Relaxed crystal structures

CsCuBr4 (I4/mcm), relaxed in r2SCAN+rVV10:
{"group": "I4/mcm", "cell": {"a": 7.732, "c": 14.708}, "sites": [["Cs", "4a", 0, 0, 0.25], ["Cu", "4d", 0, 0.5, 0], ["Br", "16l", 0.1507, 0.6507, 0.1107]]}

CsCuBr4 (P21/c), relaxed in r2SCAN+rVV10:
{"group": "P2_1/c", "cell": {"a": 7.334, "b": 6.439, "c": 9.853, "beta": 119.69}, "sites": [["Cu", "2a", 0, 0, 0], ["Cs", "2d", 0.5, 0.5, 0], ["Br", "4e", 0.3578, -0.0077, 0.0934], ["Br", "4e", 0.0484, 0.2776, 0.1675]]}

CuAuBr4 (P42/m), relaxed in r2SCAN+rVV10:
{"group": "P4_2/m", "cell": {"a": 5.378, "c": 12.088}, "sites": [["Cu", "2e", 0, 0, 0.25], ["Au", "2c", 0, 0.5, 0], ["Br", "8k", 0.2474, 0.277, 0.1421]]}

CuBr2Cl5 (P2/c), relaxed in r2SCAN+rVV10:
{"group": "P2/c", "cell": {"a": 6.271, "b": 3.769, "c": 23.192, "beta": 131.45}, "sites": [["Cu", "2a", 0, 0, 0], ["Cl", "4g", 0.3019, -0.0367, 0.1273], ["Cl", "4g", -0.2917, -0.3629, -0.0097], ["Cl", "2e", 0, 0.4741, 0.25], ["Br", "4g", 0.1086, 0.183, 0.1807]]}

CuI5Br4 (I-4), relaxed in r2SCAN+rVV10:
{"group": "I-4", "cell": {"a": 13.189, "c": 4.325}, "sites": [["Cu", "2a", 0, 0, 0], ["I", "2d", 0, 0.5, 0.75], ["I", "8g", 0.2861, 0.0931, 0.2864], ["Br", "8g", 0.0928, 0.1381, 0.2423]]}

CuBr2Cl5 (P21/m), relaxed in r2SCAN+rVV10:
{"group": "P2_1/m", "cell": {"a": 5.37, "b": 21.528, "c": 3.801, "beta": 84.5}, "sites": [["Cu", "2a", 0, 0, 0], ["Cl", "4f", 0.1522, 0.0971, -0.0256], ["Cl", "4f", -0.2845, 0.0262, -0.3385], ["Cl", "2e", -0.4727, 0.25, 0.3009], ["Br", "4f", -0.1724, 0.1683, 0.1363]]}

Cu2PtBr6 (R-3), relaxed in r2SCAN+rVV10:
{"group": "R-3", "cell": {"a": 6.551, "c": 18.18}, "sites": [["Pt", "3a", 0, 0, 0], ["Cu", "6c", 0, 0, 0.4001], ["Br", "18f", 0.3169, 0.3044, 0.0804]]}

CuAuBr4 (I-4), relaxed in r2SCAN+rVV10:
{"group": "I-4", "cell": {"a": 7.07, "c": 6.855}, "sites": [["Cu", "2a", 0, 0, 0], ["Au", "2d", 0, 0.5, 0.75], ["Br", "8g", 0.1914, 0.1669, 0.2333]]}
